Relaxed structures: P63/mcm Mn5Ge3(10-10) on P4/mbm Hf3Si2(110)

2 cells of Mn5Ge3(10-10) on 2 of Hf3Si2(110), with [1-210] along [001]; the film is strained by +1.7% and −0.8% in the plane and −0.5% along its normal. The learned potential PET-MAD placed the film on the substrate, for up to three pairs of terminations. DFT then relaxed up to 6 Å on each side of the interface, with the rest of the substrate held and the rest of the film rigid, and the same atoms of each slab alone.

The interface (24 Ge, 36 Hf, 40 Mn and 24 Si atoms), relaxed in r2SCAN+rVV10:
124
Lattice="7.2888 0 0 0 9.8803 0 0 0 40.32" pbc="T T F"
Si 0 2.47 6.844
Si 3.645 2.47 6.844
Hf 1.821 0.759 7.942
Hf 5.465 0.759 7.942
Hf 1.82 4.182 7.941
Hf 5.464 4.182 7.941
Si 3.643 6.208 7.99
Si 7.287 6.208 7.99
Si 0 8.614 7.987
Si 3.645 8.614 7.987
Si 3.643 2.47 9.198
Si 7.287 2.47 9.198
Hf 1.822 7.413 9.644
Hf 5.466 7.413 9.644
Hf 3.643 0.004 10.431
Hf 7.287 0.004 10.431
Hf 3.642 4.935 10.429
Hf 7.286 4.935 10.429
Hf 1.821 2.472 11.176
Hf 5.465 2.472 11.176
Si 0.001 7.411 11.673
Si 3.646 7.411 11.673
Si 0 1.248 12.884
Si 3.644 1.248 12.884
Si 0 3.692 12.884
Si 3.644 3.692 12.884
Hf 1.822 5.699 12.884
Hf 5.467 5.699 12.884
Hf 1.822 9.122 12.884
Hf 5.467 9.122 12.884
Si 0 7.41 14.107
Si 3.644 7.41 14.107
Hf 1.822 2.47 14.596
Hf 5.467 2.47 14.596
Hf 0 0 15.354
Hf 3.644 0 15.354
Hf 0 4.94 15.354
Hf 3.644 4.94 15.354
Hf 1.826 7.39 16.136
Hf 5.459 7.421 16.139
Si 0.003 2.473 16.581
Si 3.646 2.47 16.586
Hf 5.46 0.737 17.817
Hf 1.829 0.766 17.817
Hf 5.468 4.178 17.816
Si 7.257 6.193 17.847
Si 7.286 8.628 17.829
Hf 1.829 4.212 17.851
Si 3.678 6.183 17.898
Si 3.643 8.621 17.883
Si 3.685 2.464 19.007
Si 7.25 2.482 18.99
Hf 1.79 7.348 19.526
Hf 5.48 7.471 19.689
Hf 0.145 0.022 20.213
Hf 7.171 4.958 20.295
Hf 3.862 4.915 20.421
Hf 3.421 9.792 20.396
Hf 1.838 2.678 20.81
Hf 5.453 2.208 20.966
Ge 3.234 7.245 21.865
Mn 0.653 7.771 22.201
Ge 5.811 9.253 22.244
Mn 1.583 5.282 22.438
Ge 5.768 4.362 22.492
Ge 3.212 1.404 22.625
Mn 0.88 0.451 22.858
Mn 0.395 2.965 22.974
Mn 5.38 6.694 23.132
Mn 3.552 3.805 23.384
Mn 3.73 9.025 23.619
Mn 5.358 1.59 23.753
Ge 0.167 6.524 24.671
Mn 2.905 6.494 24.669
Ge 1.607 8.924 24.845
Mn 6.28 8.954 24.797
Ge 1.589 4.104 24.855
Mn 6.181 4.072 24.941
Ge 0.091 1.564 25.012
Mn 2.67 1.551 24.995
Mn 5.427 6.522 26.276
Mn 3.614 4.008 26.373
Mn 3.609 8.976 26.405
Mn 5.355 1.551 26.476
Mn 0.841 5.294 26.905
Mn 0.842 7.739 26.905
Mn 0.869 0.324 26.985
Mn 0.873 2.824 26.989
Ge 3.075 6.503 27.251
Ge 5.94 8.969 27.293
Ge 3.055 1.568 27.374
Ge 5.932 4.048 27.351
Ge 6.707 1.573 28.631
Ge 2.296 4.043 28.631
Ge 6.707 6.513 28.631
Ge 2.296 8.983 28.631
Mn 4.501 0.338 29.011
Mn 4.501 2.808 29.011
Mn 4.501 5.278 29.011
Mn 4.501 7.748 29.011
Mn 1.736 1.573 29.579
Mn 7.266 4.043 29.579
Mn 1.736 6.513 29.579
Mn 7.266 8.983 29.579
Ge 3.735 1.573 31.069
Mn 6.387 1.573 31.069
Mn 2.616 4.043 31.069
Ge 5.268 4.043 31.069
Ge 3.735 6.513 31.069
Mn 6.387 6.513 31.069
Mn 2.616 8.983 31.069
Ge 5.268 8.983 31.069
Mn 1.736 1.573 32.559
Mn 7.266 4.043 32.559
Mn 1.736 6.513 32.559
Mn 7.266 8.983 32.559
Mn 4.501 0.338 33.127
Mn 4.501 2.808 33.127
Mn 4.501 5.278 33.127
Mn 4.501 7.748 33.127
Ge 6.707 1.573 33.507
Ge 2.296 4.043 33.507
Ge 6.707 6.513 33.507
Ge 2.296 8.983 33.507

The strained slab of P63/mcm Mn5Ge3(10-10) alone (24 Ge and 40 Mn atoms), relaxed in r2SCAN+rVV10:
64
Lattice="7.2888 0 0 0 9.8803 0 0 0 25.6" pbc="T T F"
Ge 3.027 1.852 7.078
Ge 6.014 4.322 7.078
Ge 3.027 6.792 7.078
Ge 6.014 9.262 7.078
Mn 0.876 0.616 7.574
Mn 0.876 3.087 7.574
Mn 0.876 5.556 7.574
Mn 0.876 8.027 7.574
Mn 5.358 1.851 8.118
Mn 3.683 4.322 8.118
Mn 5.358 6.792 8.118
Mn 3.683 9.262 8.118
Ge 0.074 1.852 9.671
Mn 2.799 1.851 9.672
Ge 1.679 4.321 9.671
Mn 6.242 4.322 9.672
Ge 0.074 6.792 9.671
Mn 2.799 6.791 9.672
Ge 1.679 9.261 9.671
Mn 6.242 9.262 9.672
Mn 5.388 1.851 11.19
Mn 3.653 4.322 11.19
Mn 5.388 6.792 11.19
Mn 3.653 9.262 11.19
Mn 0.876 0.616 11.748
Mn 0.876 3.087 11.748
Mn 0.876 5.557 11.748
Mn 0.876 8.027 11.748
Ge 3.082 1.851 12.133
Ge 5.959 4.322 12.133
Ge 3.082 6.792 12.133
Ge 5.959 9.262 12.133
Ge 6.726 1.851 13.449
Ge 2.315 4.322 13.449
Ge 6.726 6.792 13.449
Ge 2.315 9.262 13.449
Mn 4.521 0.616 13.829
Mn 4.521 3.087 13.829
Mn 4.521 5.557 13.829
Mn 4.521 8.027 13.829
Mn 1.756 1.851 14.397
Mn 7.285 4.322 14.397
Mn 1.756 6.792 14.397
Mn 7.285 9.262 14.397
Ge 3.754 1.851 15.887
Mn 6.406 1.851 15.887
Mn 2.635 4.322 15.887
Ge 5.287 4.322 15.887
Ge 3.754 6.792 15.887
Mn 6.406 6.792 15.887
Mn 2.635 9.262 15.887
Ge 5.287 9.262 15.887
Mn 1.756 1.851 17.378
Mn 7.285 4.322 17.378
Mn 1.756 6.792 17.378
Mn 7.285 9.262 17.378
Mn 4.52 0.616 17.946
Mn 4.52 3.087 17.946
Mn 4.52 5.557 17.946
Mn 4.52 8.027 17.946
Ge 6.726 1.851 18.326
Ge 2.315 4.322 18.326
Ge 6.726 6.792 18.326
Ge 2.315 9.262 18.326

The interface (24 Ge, 36 Hf, 40 Mn and 24 Si atoms), relaxed in r2SCAN+rVV10:
124
Lattice="7.2888 0 0 0 9.8803 0 0 0 40.32" pbc="T T F"
Si 3.641 6.186 7.253
Si 7.286 6.186 7.253
Si 3.643 8.633 7.252
Si 7.287 8.633 7.252
Hf 1.818 0.688 7.407
Hf 5.463 0.688 7.407
Hf 1.82 4.252 7.404
Hf 5.465 4.252 7.404
Si 3.642 2.47 8.381
Si 7.287 2.47 8.381
Hf 1.821 7.409 8.913
Hf 5.466 7.409 8.913
Hf 3.642 0.009 9.736
Hf 7.286 0.009 9.736
Hf 3.641 4.93 9.735
Hf 7.286 4.93 9.735
Hf 1.821 2.471 10.465
Hf 5.466 2.471 10.465
Si 0.001 7.41 10.964
Si 3.646 7.41 10.964
Si 0 1.248 12.188
Si 3.644 1.248 12.188
Si 0 3.692 12.188
Si 3.644 3.692 12.188
Hf 1.822 5.699 12.188
Hf 5.467 5.699 12.188
Hf 1.822 9.122 12.188
Hf 5.467 9.122 12.188
Si 0 7.41 13.411
Si 3.644 7.41 13.411
Hf 1.822 2.47 13.9
Hf 5.467 2.47 13.9
Hf 0 0 14.658
Hf 3.644 0 14.658
Hf 0 4.94 14.658
Hf 3.644 4.94 14.658
Hf 1.816 7.408 15.416
Hf 5.473 7.418 15.433
Si 3.654 2.467 15.892
Si 7.276 2.471 15.901
Hf 5.465 4.217 17.122
Si 3.588 6.177 17.122
Si 3.586 8.639 17.135
Hf 5.481 0.711 17.157
Hf 1.819 0.804 17.153
Hf 1.815 4.159 17.164
Si 0.049 6.179 17.167
Si 0.067 8.65 17.178
Si 3.719 2.441 18.304
Si 7.215 2.508 18.333
Hf 5.461 7.416 18.612
Hf 1.832 7.359 19.034
Hf 3.727 4.882 19.609
Hf 3.551 9.843 19.648
Hf 7.105 4.992 19.73
Hf 0.218 0.101 19.773
Hf 1.851 2.624 20.091
Hf 5.439 2.388 20.35
Si 4.06 7.27 20.791
Si 6.372 7.978 20.964
Ge 0.748 6.532 21.904
Ge 4.898 0.121 21.98
Ge 5.093 4.505 21.98
Ge 0.281 1.817 22.08
Mn 2.513 8.349 22.209
Mn 2.553 0.937 22.323
Mn 2.987 5.841 22.32
Mn 2.96 3.359 22.441
Mn 0.098 4.298 22.869
Mn 7.149 9.266 22.987
Mn 5.631 6.829 23.058
Mn 5.53 2.208 23.349
Ge 1.985 4.558 24.442
Mn 0.85 6.97 24.423
Ge 3.495 7.077 24.406
Ge 1.901 9.484 24.431
Mn 4.595 9.518 24.438
Mn 0.843 2.057 24.496
Ge 3.437 2.073 24.533
Mn 4.631 4.59 24.47
Mn 7.204 4.549 25.898
Mn 5.448 7.032 25.966
Mn 7.197 9.496 25.955
Mn 5.43 2.078 26.055
Mn 2.647 0.842 26.542
Mn 2.679 5.796 26.513
Mn 2.672 8.258 26.509
Mn 2.655 3.325 26.563
Ge 0.458 2.09 26.916
Ge 4.884 4.556 26.912
Ge 0.469 7.022 26.888
Ge 4.874 9.492 26.903
Ge 4.102 2.085 28.215
Ge 1.224 4.555 28.215
Ge 4.102 7.025 28.215
Ge 1.224 9.495 28.215
Mn 6.307 0.85 28.595
Mn 6.307 3.32 28.595
Mn 6.307 5.79 28.595
Mn 6.307 8.26 28.595
Mn 1.783 2.085 29.163
Mn 3.542 4.555 29.163
Mn 1.783 7.025 29.163
Mn 3.542 9.495 29.163
Mn 4.421 2.085 30.654
Ge 7.073 2.085 30.654
Mn 0.903 4.555 30.654
Ge 5.54 4.555 30.654
Mn 4.421 7.025 30.654
Ge 7.073 7.025 30.654
Mn 0.903 9.495 30.654
Ge 5.54 9.495 30.654
Mn 1.783 2.085 32.144
Mn 3.542 4.555 32.144
Mn 1.783 7.025 32.144
Mn 3.542 9.495 32.144
Mn 6.307 0.85 32.712
Mn 6.307 3.32 32.712
Mn 6.307 5.79 32.712
Mn 6.307 8.26 32.712
Ge 4.102 2.085 33.092
Ge 1.224 4.555 33.092
Ge 4.102 7.025 33.092
Ge 1.224 9.495 33.092
